Relaxed structures: amorphous B60C40 at 1.830 g/cm³

A learned potential made each cell by melting and quenching, and DFT then relaxed it at 0 K.

A cell of the glass, at a fixed density (B60C40), relaxed in r2SCAN+rVV10:
100
Lattice="10.081 0 0 0 10.081 0 0 0 10.081" pbc="T T T"
B 8.768 9.932 0.047
C 1.396 0.939 0.297
C 6.237 7.786 0.345
B 1.886 2.655 0.422
B 3.947 8.682 0.485
B 0.088 2.175 0.636
C 4.718 7.32 0.702
C 8.287 5.371 0.781
B 9.632 4.765 0.976
B 3.704 4.463 1.096
C 8.946 9.336 1.493
B 1.567 9.865 1.466
C 2.705 3.35 1.601
C 2.915 9.029 1.644
C 7.001 7.634 1.658
B 7.918 6.227 2.008
C 9.642 2.322 2.079
C 4.486 6.924 2.195
C 8.008 8.535 2.167
B 3.677 0.073 2.28
C 3.966 5.521 2.316
B 0.132 9.57 2.401
B 2.069 4.451 2.537
B 9.516 3.728 2.558
B 0.519 5.072 2.607
B 5.949 7.398 2.831
B 3.175 7.924 2.784
C 4.177 1.252 2.902
B 3.46 2.603 2.887
B 9.991 1.417 3.116
C 3.213 5.148 3.476
C 8.484 6.063 3.5
C 10.008 6.162 3.541
B 8.035 8.469 3.767
B 4.415 0.302 4.006
B 9.39 4.7 3.986
B 0.486 0.275 4.111
C 2.247 7.661 4.06
B 3.195 3.57 4.239
C 6.591 7.784 4.199
B 0.616 7.375 4.284
B 9.587 8.894 4.391
B 2.899 6.201 4.555
B 7.613 6.666 4.667
C 4.342 9.18 4.796
B 2.765 8.986 5.034
B 5.449 8.125 5.187
B 1.774 0.443 5.304
C 9.543 4.236 5.527
C 2.867 3.385 5.702
B 1.896 7.471 5.707
B 0.13 9.914 5.775
B 0.184 8.142 5.954
B 2.365 1.937 6.079
C 2.852 6.121 6.062
C 7.61 6.193 6.153
C 5.3 7.196 6.429
B 1.654 9.119 6.454
C 10.052 3.733 6.576
B 2.91 4.61 6.713
B 8.357 4.863 6.746
C 9.229 0.502 6.913
C 6.319 6.385 6.907
B 3.912 6.843 6.978
B 8.435 1.662 7.346
B 8.62 6.638 7.325
C 9.36 7.989 7.43
B 1.797 1.849 7.711
B 8.573 9.378 7.78
B 0.508 3.026 7.912
B 0.138 1.246 7.997
B 7.556 4.17 8.123
C 1.835 9.024 8.14
C 8.811 5.359 8.273
B 6.261 5.522 8.285
C 7.856 2.565 8.437
C 2.901 4.51 8.427
B 0.693 7.822 8.357
C 3.582 7.012 8.481
B 3.291 8.539 8.577
B 1.462 0.358 8.679
B 2.382 6.033 8.732
B 2.02 3.266 8.812
B 6.837 1.429 8.921
C 0.987 6.484 9.041
B 9.364 2.377 9.056
C 7.435 9.95 9.087
C 5.302 1.884 9.15
B 10.061 5.389 9.208
C 4.216 0.963 9.287
B 2.659 1.549 9.259
B 4.898 3.347 9.268
C 4.503 9.573 9.345
B 7.705 5.506 9.383
B 4.626 6.254 9.448
B 6.39 6.634 9.44
B 6.137 9.113 9.538
C 9.975 0.85 9.636
C 4.164 4.616 9.599
B 0.434 3.593 9.692

A cell of the glass, at a fixed density (B60C40), relaxed in r2SCAN+rVV10:
100
Lattice="10.081 0 0 0 10.081 0 0 0 10.081" pbc="T T T"
C 0.371 3.925 0.018
B 9.93 1.18 0.163
B 5.282 1.84 0.285
C 0.913 2.569 0.312
B 2.98 10.053 0.329
C 7.656 5.975 0.374
C 5.354 3.328 0.631
C 7.863 9.36 0.661
B 9.757 6.356 0.896
C 0.293 9.941 0.883
C 0.489 4.976 0.963
B 4.248 0.66 1.258
B 9.338 8.878 1.254
B 2.028 2.369 1.447
B 1.669 9.674 1.473
C 2.617 0.923 1.662
B 6.99 6.218 1.787
B 5.073 4.138 1.866
C 9.671 7.509 2.034
B 7.102 9.09 1.998
B 1.517 4.816 2.165
C 2.451 3.538 2.384
C 5.995 5.23 2.414
C 1.959 8.483 2.484
B 5.353 0.975 2.558
B 1.001 7.28 2.667
C 6.976 7.663 2.679
B 8.449 6.958 2.848
C 6.586 0.156 2.922
C 3.903 3.9 2.937
B 2.835 0.395 3.125
C 1.546 5.958 3.287
B 5.19 2.688 3.416
C 2.782 8.95 3.465
B 6.7 4.71 3.761
B 5.307 5.799 3.8
B 2.294 2.869 3.897
B 5.696 7.414 3.873
C 3.991 4.943 3.989
B 5.381 9.963 4.034
C 6.508 3.159 4.134
B 8.282 5.796 4.063
C 2.798 1.439 4.233
B 4.443 1.37 4.215
B 2.837 6.079 4.21
B 0.824 4.918 4.285
B 7.524 7.522 4.273
B 7.136 0.246 4.416
C 9.388 4.859 4.673
C 4.993 8.551 4.727
C 6.771 6.019 4.835
B 3.423 8.711 4.884
C 1.775 3.823 4.978
B 7.156 2.093 5.142
C 7.631 8.906 5.135
B 5.319 2.573 5.215
B 3.091 4.714 5.358
B 2.122 0.818 5.482
B 5.834 0.932 5.505
B 9.039 3.636 5.488
B 6.039 9.357 5.619
C 2.715 6.323 5.709
B 4.664 4.01 5.916
C 2.471 9.447 6.022
C 8.375 2.534 6.221
B 9.535 5.213 6.268
B 1.401 3.268 6.37
B 6.779 5.598 6.395
B 8.072 8.927 6.526
C 1.573 1.684 6.6
C 1.885 6.863 6.642
B 1.483 8.397 6.605
C 5.679 4.645 6.846
B 9.429 6.729 6.968
B 9.8 8.35 7.048
C 8.184 5.668 7.143
B 2.471 0.499 7.234
B 0.813 5.853 7.191
C 0.578 4.306 7.258
C 9.08 1.938 7.497
B 0.537 1.87 7.726
B 6.006 3.531 7.743
B 8.097 3.111 7.825
B 8.583 9.111 8.1
B 0.158 9.293 8.306
C 8.343 4.702 8.446
B 8.9 0.71 8.454
B 9.109 6.157 8.497
C 6.754 2.62 8.588
B 9.892 4.225 8.635
B 2.542 0.793 8.917
C 1.183 1.705 9.169
B 1.092 9.973 9.511
C 6.745 1.626 9.636
B 8.243 8.323 9.638
B 4.018 1 9.721
C 7.443 4.865 9.658
B 6.424 3.775 9.766
C 8.707 6.839 9.801
B 7.965 0.722 9.995

A cell of the glass, at a fixed density (B60C40), relaxed in r2SCAN+rVV10:
100
Lattice="10.081 0 0 0 10.081 0 0 0 10.081" pbc="T T T"
B 4.39 2.68 0.024
B 2.172 7.511 0.126
C 7.636 8.727 0.074
B 7.751 0.371 0.263
B 3.414 5.105 0.267
B 3.779 7.767 0.395
B 5.968 0.549 0.48
C 1.726 1.465 0.634
C 9.626 6.693 0.584
B 0.248 1.279 0.655
C 3.31 3.611 0.789
C 2.67 8.943 0.835
C 8.931 1.196 0.857
C 4.85 1.511 0.951
B 8.441 7.607 0.984
C 3.302 6.409 1.125
B 6.67 9.314 1.18
B 9.598 6.08 1.885
B 2.423 1.506 2.083
C 4.162 1.335 2.153
B 8.323 1.488 2.16
B 3.352 3.044 2.307
B 2.353 9.013 2.424
C 7.865 7.682 2.53
C 6.841 8.621 2.582
B 3.155 6.459 2.71
B 1.581 0.366 3.281
B 1.704 2.386 3.268
C 9.447 5.669 3.286
C 2.894 7.882 3.447
B 4.744 0.575 3.455
C 7.939 1.573 3.525
C 3.962 3.844 3.554
B 9.948 4.41 3.719
C 3.422 5.189 3.707
B 8.524 6.888 3.768
B 6.011 9.281 3.768
B 9.457 1.729 4.024
C 0.359 3.018 4.017
B 6.584 0.936 4.125
B 4.142 8.991 4.102
C 0.325 0.454 4.332
B 3.585 0.507 4.841
B 2.002 1.25 4.783
C 1.696 2.754 4.799
C 4.511 3.251 4.808
B 4.97 1.69 4.861
B 2.278 7.644 4.897
B 2.904 3.751 5.008
C 9.878 9.425 5.024
B 3.278 5.419 5.22
C 6.832 9.726 5.195
C 8.425 7.334 5.331
B 5.454 8.491 5.347
B 8.3 8.966 5.301
B 0.709 8.297 5.708
C 5.787 7.047 5.829
B 3.825 9.211 5.846
B 6.3 1.084 5.898
B 4.561 6.217 5.933
B 7.214 6.434 5.897
B 4.331 4.289 6.042
C 2.961 6.671 6.086
C 9.691 7.145 6.223
B 4.745 0.405 6.342
B 2.46 8.351 6.395
B 6.887 3.706 6.521
C 7.605 4.982 6.452
C 6.907 2.243 6.854
C 8.963 4.646 6.967
B 9.943 5.886 7.088
B 8.434 2.112 7.237
B 9.785 8.386 7.246
C 9.374 3.326 7.325
C 9.235 0.748 7.531
C 1.317 8.693 7.487
B 2.629 6.298 7.598
C 0.496 1.105 7.712
C 8.75 9.464 7.651
B 0.613 2.654 7.838
B 4.35 4.117 7.8
B 4.12 9.71 7.779
B 1.588 0.09 7.92
B 5.972 1.781 8.118
C 1.033 5.931 8.203
B 3.229 2.119 8.395
C 3.008 0.525 8.524
C 1.924 3.181 8.508
B 2.1 4.724 8.497
B 1.744 7.456 8.469
C 4.728 2.74 8.557
C 3.568 5.332 8.685
B 3.469 7.147 8.842
B 4.638 8.403 8.837
B 7.629 9.487 8.755
C 6.575 0.592 9.081
B 5.976 9.11 9.609
B 0.696 6.614 9.673
B 2.507 0.199 10.026
B 2.191 2.833 10.044

A cell of the glass, at a fixed density (B60C40), relaxed in r2SCAN+rVV10:
100
Lattice="10.081 0 0 0 10.081 0 0 0 10.081" pbc="T T T"
C 6.222 0.729 0.012
C 9.123 0.284 0.204
B 8.445 8.815 0.194
C 3.063 1.278 0.372
B 8.93 4.874 0.424
B 1.458 1.329 0.525
C 5.87 1.891 0.733
C 1.241 4.349 0.696
C 7.711 5.851 0.701
B 6.622 4.783 0.786
B 4.192 2.276 0.909
C 10.062 4.304 1.303
C 3.867 3.756 1.359
C 9.339 0.889 1.572
B 2.487 4.424 1.58
C 8.233 8.274 1.711
C 0.463 1.522 1.81
B 7.97 6.731 1.925
B 6.559 2.603 2.04
C 6.349 4.143 2.221
B 4.838 4.565 2.288
B 8.249 0.62 2.641
C 2.617 5.568 2.642
B 0.127 3.818 2.849
C 8.241 9.088 2.871
C 0.58 2.326 3.081
C 4.117 5.738 3.119
B 1.998 6.791 3.063
C 7.283 1.767 3.161
B 7.122 4.651 3.443
C 7.89 6.073 3.407
B 4.472 7.098 3.81
C 1.983 8.065 3.795
B 7.112 7.242 3.932
C 0.146 4.913 4.048
B 1.738 4.886 3.967
B 9.395 6.251 4.029
C 3.344 8.232 4.121
B 6.401 1.368 4.328
B 8.511 8.745 4.44
B 0.775 1.677 4.477
B 0.765 8.69 4.533
B 7.266 2.979 4.581
C 5.82 7.554 4.592
B 4.101 5.11 4.676
C 9.676 7.635 4.837
C 3.974 9.329 4.831
B 5.843 3.981 4.938
C 5.604 2.538 5.041
C 2.771 4.479 4.983
B 5.487 9.025 4.968
C 0.698 0.106 5.095
C 3.626 0.509 5.309
C 6.322 0.169 5.364
B 2.152 1.007 5.527
B 9.686 4.41 5.542
B 5.083 1.215 5.578
C 5.328 5.209 5.69
B 6.272 6.463 5.745
B 7.824 9.812 5.661
B 8.264 3.394 5.892
B 9.521 0.736 6.047
B 9.814 2.557 5.955
B 1.419 2.416 6.111
B 2.541 3.881 6.331
B 9.811 7.192 6.404
B 8.383 5.078 6.538
B 1.08 0.321 6.677
C 7.513 6.502 6.711
B 0.754 3.773 6.822
B 0.114 5.46 6.922
B 5.03 4.568 7.129
B 8.384 9.719 7.348
B 8.199 7.869 7.402
C 3.541 4.175 7.506
B 7.619 3.721 7.637
B 9.899 0.3 7.84
B 9.764 8.366 7.867
B 7.422 5.533 8.02
C 6.19 4.519 8.146
C 0.448 4.517 8.202
B 1.137 9.363 8.157
B 4.263 8.51 8.511
B 9.031 4.542 8.727
B 2.746 9.287 8.701
C 3.137 4.287 8.84
C 5.647 8.652 8.762
B 7.236 8.722 8.785
C 8.09 2.824 8.944
B 8.87 1.396 9.004
C 8.661 7.733 9.035
B 1.594 4.431 9.236
B 0.366 0.613 9.433
B 8.246 6.197 9.362
B 5.062 9.956 9.485
C 3.526 0.245 9.62
B 7.618 0.194 9.589
C 5.814 4.214 9.581
B 6.752 2.939 9.789
B 4.275 4.165 9.919

A cell of the glass, at a fixed density (B60C40), relaxed in r2SCAN+rVV10:
100
Lattice="10.081 0 0 0 10.081 0 0 0 10.081" pbc="T T T"
B 0.849 9.04 0.289
C 0.61 2.327 0.406
B 5.848 3.854 0.536
C 7.578 0.326 0.731
B 4.215 4.287 0.67
C 8.96 10.074 0.712
B 4.855 8.781 0.878
C 3.98 7.285 1.012
B 9.613 1.482 1.197
B 5.195 1.685 1.457
B 1.581 2.556 1.52
C 1.575 8.644 1.482
B 4.302 5.751 1.577
C 5.158 3.219 1.711
B 2.846 7.923 2.023
B 7.017 0.346 2.197
C 4.968 9.367 2.257
B 9.498 9.96 2.34
C 5.491 0.652 2.578
C 0.783 9.194 2.552
C 9.481 1.738 2.677
C 2.024 2.596 2.858
C 4.731 5.55 3.047
B 4.833 3.615 3.206
C 8.121 10.003 3.244
B 8.122 1.683 3.357
B 0.576 2.468 3.4
B 4.314 8.887 3.534
C 2.937 8.067 3.609
B 3.137 3.166 3.756
B 3.572 5.029 3.855
B 1.589 9.039 3.86
B 5.255 0.846 4.16
B 5.435 5.171 4.281
C 7.442 2.65 4.372
B 4.532 2.375 4.561
B 6.008 3.439 4.573
C 7.792 9.5 4.572
C 0.05 3.198 4.714
B 2.497 4.441 4.827
C 4.907 9.331 4.936
B 8.606 3.487 4.956
B 0.875 4.465 5.144
B 3.085 7.623 5.122
B 6.518 1.647 5.171
B 0.01 8.164 5.179
B 6.373 10.018 5.248
C 8.652 8.606 5.258
B 1.221 9.44 5.385
B 3.187 3.044 5.551
B 0.639 2.236 5.778
B 5.707 4.701 5.833
C 4.199 8.475 5.849
B 3.853 4.79 5.937
B 0.739 6.787 5.894
C 0.011 5.457 5.991
B 8.606 4.866 6.053
B 4.844 3.268 6.193
C 2.11 2.191 6.306
C 2.191 6.913 6.325
C 8.135 7.944 6.53
C 6.47 0.955 6.579
B 7.688 6.496 6.728
B 7.021 4.994 6.848
C 1.666 9.693 6.858
B 2.6 0.868 6.964
B 2.487 8.327 6.965
C 9.896 1.684 7.128
C 3.118 5.81 7.061
B 5.163 1.616 7.252
B 9.985 4.644 7.265
C 4.155 8.288 7.341
B 0.261 0.157 7.363
B 1.131 2.655 7.419
C 8.607 2.168 7.535
B 8.428 3.775 7.552
B 4.259 6.71 7.693
C 3.891 0.816 7.767
B 7.347 1.258 7.804
C 8.438 8.505 7.859
B 2.549 4.611 8.045
B 5.036 3.234 8.083
C 1.045 4.089 8.161
B 4.478 9.521 8.245
C 9.35 9.443 8.276
C 7.396 4.431 8.447
B 6.92 5.967 8.373
B 7.853 7.278 8.407
C 5.299 6.148 8.764
B 4.121 1.906 8.933
B 6.088 2.026 8.979
B 3.619 3.645 9.033
C 6.419 3.583 9.181
B 5.02 4.624 9.242
B 0.819 3.155 9.346
B 6.546 0.441 9.656
C 9.751 9.521 9.688
C 5.169 9.666 9.665
B 4.672 6.845 9.937
C 5.085 1.189 10.059

A cell of the glass, at a fixed density (B60C40), relaxed in r2SCAN+rVV10:
100
Lattice="10.081 0 0 0 10.081 0 0 0 10.081" pbc="T T T"
B 1.779 5.119 0.03
B 9.536 0.037 0.094
B 5.025 0.266 0.113
C 3.035 8.336 0.099
B 5.893 2.582 0.234
B 0.722 1.095 0.355
B 3.308 4.045 0.36
B 8.489 1.856 0.455
C 9.904 2.545 0.619
B 6.886 7.412 0.601
C 5.011 1.584 0.839
B 4.116 7.547 0.785
B 6.967 9.568 0.789
B 3.484 1.713 0.924
C 8.228 0.403 1.016
B 1.775 8.705 1.081
B 2.183 0.734 1.385
C 2.552 4.987 1.521
C 6.792 8.314 1.912
B 0.408 2.253 2.08
C 4.048 7.467 2.343
C 2.014 9.506 2.412
B 8.825 0.105 2.473
B 3.168 6.148 2.513
C 1.829 4.535 2.725
B 5.568 7.608 2.777
B 8.084 8.578 2.826
C 1.114 3.369 3.034
C 9.89 1.123 3.075
B 3.123 8.596 3.163
B 0.777 9.919 3.371
C 2.19 5.618 3.739
C 8.518 7.406 3.822
C 1.297 6.846 3.959
C 5.932 6.885 4.103
B 10.069 7.567 4.063
B 7.427 6.514 4.3
C 0.88 3.068 4.398
B 0.002 1.747 4.536
C 0.424 9.077 4.622
B 1.672 8.132 4.664
C 3.211 8.559 4.868
B 2.209 5.164 5.303
C 5.163 6.739 5.25
B 8.392 7.48 5.44
C 1.531 3.716 5.548
B 3.721 7.19 5.498
B 9.572 9.673 5.761
C 7.6 6.118 5.881
B 3.457 9.573 5.907
C 9.767 1.142 5.973
C 8.317 5.064 6.427
C 2.687 6.261 6.434
B 6.195 6.657 6.405
C 8.602 8.607 6.468
C 1.593 2.945 6.734
B 7.282 2.281 6.859
C 3.504 0.37 7.081
B 0.657 1.607 7.081
B 6.044 1.26 7.251
B 7.88 3.865 7.313
B 9.585 4.867 7.271
B 7.301 8.93 7.341
C 4.45 1.402 7.449
B 8.936 2.096 7.364
B 1.62 6.942 7.536
C 6.204 7.706 7.572
B 9.594 7.982 7.631
B 3.424 6.631 7.691
B 2.525 3.288 7.903
B 0.047 6.31 7.899
B 2.321 0.082 8.114
C 6.886 0.094 8.242
C 4 2.594 8.189
C 9.397 3.567 8.201
B 1.175 8.834 8.232
B 6.599 3.091 8.293
B 4.973 7.011 8.264
B 7.605 1.457 8.417
B 0.738 0.646 8.612
C 5.098 3.386 8.756
B 2.29 7.666 8.95
B 9.758 8.914 9.035
B 7.94 4.012 9.112
B 5.987 8.102 9.067
C 1.949 3.802 9.248
B 0.999 6.405 9.346
B 9.391 7.158 9.261
B 2.91 2.537 9.54
B 0.275 3.378 9.508
C 6.232 9.545 9.465
B 2.252 0.987 9.665
C 7.348 2.611 9.723
C 7.419 5.382 9.685
C 4.817 4.261 9.856
B 5.848 5.436 9.941
C 8.009 6.63 9.881
B 3.415 9.813 9.925
C 5.317 6.954 10.001
B 0.768 8.034 9.999
